Relaxed surfaces of Co2HfBe (Fm-3m)

Miller indices refer to the conventional cell with roughly a = 5.8 Å. A slab's termination, or an adsorbate's site, needn't be the most stable one. Unless it was free, the lattice is the bulk crystal's, which may come from another functional.

A (110) slab (6 Be, 12 Co and 6 Hf atoms), relaxed in r2SCAN:
24
Lattice="4.1393 0 0 0 5.733 0 0 0 25.3482" pbc="T T F"
Hf 0 0 7.387
Co 2.07 1.609 7.446
Co 2.07 4.124 7.446
Be 0 2.866 7.714
Be 2.07 0 9.443
Co 0 1.376 9.473
Co 0 4.357 9.473
Hf 2.07 2.866 9.614
Hf 0 0 11.61
Co 2.07 1.435 11.659
Be 0 2.866 11.676
Co 2.07 4.298 11.659
Be 2.07 0 13.672
Co 0 1.432 13.689
Hf 2.07 2.867 13.738
Co 0 4.301 13.689
Hf 0 0 15.734
Co 2.07 1.49 15.875
Be 0 2.867 15.905
Co 2.07 4.243 15.875
Be 2.07 0 17.635
Co 0 1.258 17.902
Co 0 4.476 17.902
Hf 2.07 2.867 17.962

A (100) slab (8 Be, 16 Co and 8 Hf atoms, net moment 3.8 μB), relaxed in r2SCAN with the first 16 atoms held:
32
Lattice="5.8538 0 0 0 5.8538 0 0 0 25.0327" pbc="T T F"
Co 1.463 1.463 10.366
Co 4.39 1.463 10.366
Co 1.463 4.39 10.366
Co 4.39 4.39 10.366
Be 0 0 11.8
Hf 2.927 0 11.8
Hf 0 2.927 11.8
Be 2.927 2.927 11.8
Co 1.463 1.463 13.233
Co 4.39 1.463 13.233
Co 1.463 4.39 13.233
Co 4.39 4.39 13.233
Hf 0 0 14.666
Be 2.927 0 14.666
Be 0 2.927 14.666
Hf 2.927 2.927 14.666
Co 2.589 5.305 7.086
Co 0.699 3.604 7.155
Co 4.393 1.444 7.544
Co 1.455 1.468 7.605
Hf 2.938 3.134 8.815
Hf 5.845 5.656 8.822
Be 2.959 0.218 9.095
Be 5.816 2.711 9.08
Co 1.463 1.463 16.218
Co 4.39 1.463 16.219
Co 1.463 4.39 16.222
Co 4.39 4.39 16.222
Be 0 0.001 17.258
Be 2.928 2.925 17.257
Hf 2.925 0.001 17.603
Hf 0.001 2.925 17.603

A (311) slab (24 Be, 48 Co and 24 Hf atoms, net moment 0.8 μB), relaxed in r2SCAN with the first 40 atoms held:
96
Lattice="7.0711 0 0 2.6211 15.7713 0 0 0 25.1291" pbc="T T F"
Hf 1.113 0.403 10.583
Hf 7.071 4.346 10.583
Hf 5.959 8.288 10.583
Hf 4.846 12.231 10.583
Co 4.698 3.631 11.023
Co 3.585 7.574 11.023
Co 2.473 11.517 11.023
Co 8.431 15.46 11.023
Be 2.324 2.917 11.464
Be 1.212 6.86 11.464
Be 7.17 10.803 11.464
Be 6.058 14.746 11.464
Co 7.022 2.203 11.904
Co 5.909 6.146 11.904
Co 4.797 10.089 11.904
Co 3.684 14.032 11.904
Hf 4.648 1.489 12.344
Hf 3.536 5.432 12.344
Hf 2.423 9.375 12.344
Hf 8.382 13.318 12.344
Co 2.275 0.775 12.785
Co 1.162 4.718 12.785
Co 7.121 8.661 12.785
Co 6.008 12.603 12.785
Be 6.972 0.061 13.225
Be 5.86 4.004 13.225
Be 4.747 7.947 13.225
Be 3.635 11.889 13.225
Co 3.486 3.29 13.666
Co 2.374 7.232 13.666
Co 8.332 11.175 13.666
Co 7.22 15.118 13.666
Hf 1.113 2.575 14.106
Hf 7.071 6.518 14.106
Hf 5.959 10.461 14.106
Hf 4.846 14.404 14.106
Co 5.81 1.861 14.546
Co 4.698 5.804 14.546
Co 3.585 9.747 14.546
Co 2.473 13.69 14.546
Co 2.522 9.476 7.552
Co 6.484 2.555 7.998
Co 4.859 9.093 8.117
Co 3.478 13.578 8.051
Co 5.315 6.97 8.162
Be 7.261 8.699 8.231
Co 4.007 11.305 8.238
Co 0.271 0.142 8.306
Be 2.414 0.777 8.315
Be 1.197 4.6 8.302
Co 6.019 4.741 8.251
Be 5.916 12.65 8.321
Hf 3.781 3.308 8.722
Hf 2.66 7.197 8.722
Hf 8.495 11.347 8.749
Hf 7.5 15.135 8.684
Co 1.392 2.526 9.183
Co 7.371 6.486 9.229
Co 6.184 10.527 9.249
Co 5.139 14.535 9.215
Be 5.856 1.736 9.927
Be 4.716 5.724 9.934
Be 3.569 9.744 9.876
Be 2.479 13.725 9.962
Co 3.603 1.133 10.074
Co 2.443 5.018 10.072
Co 8.407 9.038 10.06
Co 7.244 13.051 10.085
Be 3.405 1.139 15.024
Be 2.292 5.084 15.021
Be 8.251 9.026 15.025
Be 7.14 12.97 15.021
Co 1.038 0.42 15.424
Co 6.996 4.362 15.423
Co 5.885 8.305 15.426
Co 4.77 12.246 15.422
Hf 4.618 3.667 15.934
Hf 3.506 7.608 15.934
Hf 2.391 11.553 15.938
Hf 8.351 15.494 15.936
Co 2.136 2.894 16.412
Co 8.093 6.839 16.414
Co 6.979 10.783 16.417
Co 5.87 14.724 16.41
Be 6.929 2.211 16.492
Be 5.82 6.152 16.491
Be 4.703 10.097 16.491
Be 3.589 14.038 16.493
Co 4.373 1.477 17.206
Co 3.253 5.413 17.205
Co 2.146 9.356 17.205
Co 8.103 13.301 17.21
Hf 1.876 0.677 17.591
Hf 7.832 4.621 17.593
Hf 6.719 8.567 17.595
Hf 5.603 12.515 17.592

A (210) slab (16 Be, 32 Co and 16 Hf atoms, net moment 2.1 μB), relaxed in r2SCAN:
64
Lattice="5.8538 0 0 0 12.8738 0 0 0 25.4273" pbc="T T F"
Co 1.143 12.43 7.68
Co 4.711 12.43 7.68
Hf 0 10.081 8.044
Hf 2.927 3.775 8.181
Be 2.927 10.326 8.345
Be 0 3.68 8.504
Co 1.274 1.876 8.695
Co 4.58 1.876 8.695
Co 1.735 8.35 8.79
Co 4.119 8.35 8.79
Hf 0 6.408 9.186
Hf 2.927 12.844 9.474
Be 2.927 6.354 9.576
Be 0 12.771 9.648
Co 1.47 4.441 10.016
Co 4.384 4.441 10.016
Co 1.414 10.847 9.999
Co 4.44 10.847 9.999
Be 2.927 2.506 10.712
Be 0 8.871 10.665
Hf 0 2.465 10.804
Hf 2.927 8.926 10.849
Co 1.378 6.93 11.271
Co 4.476 6.93 11.271
Co 1.468 0.506 11.426
Co 4.386 0.506 11.426
Be 0 5.019 12.011
Hf 2.927 5.073 12.066
Hf 0 11.405 12.052
Be 2.927 11.471 12.06
Co 1.511 3.099 12.684
Co 4.343 3.099 12.684
Co 1.416 9.448 12.744
Co 4.438 9.448 12.744
Be 0 1.076 13.367
Hf 2.927 1.143 13.375
Hf 0 7.474 13.361
Be 2.927 7.528 13.417
Co 1.459 12.042 14.001
Co 4.394 12.042 14.001
Co 1.549 5.618 14.157
Co 4.304 5.618 14.157
Hf 0 3.621 14.578
Hf 2.927 10.083 14.623
Be 0 10.041 14.716
Be 2.927 3.677 14.762
Co 1.513 1.7 15.429
Co 4.341 1.7 15.429
Co 1.457 8.106 15.411
Co 4.397 8.106 15.411
Be 2.927 12.65 15.78
Be 0 6.194 15.851
Hf 0 12.577 15.954
Hf 2.927 6.139 16.241
Co 1.192 4.198 16.638
Co 4.661 4.198 16.638
Co 1.653 10.672 16.732
Co 4.201 10.672 16.732
Be 2.927 8.868 16.923
Be 0 2.221 17.082
Hf 0 8.772 17.246
Hf 2.927 2.467 17.383
Co 1.784 0.118 17.747
Co 4.07 0.118 17.747
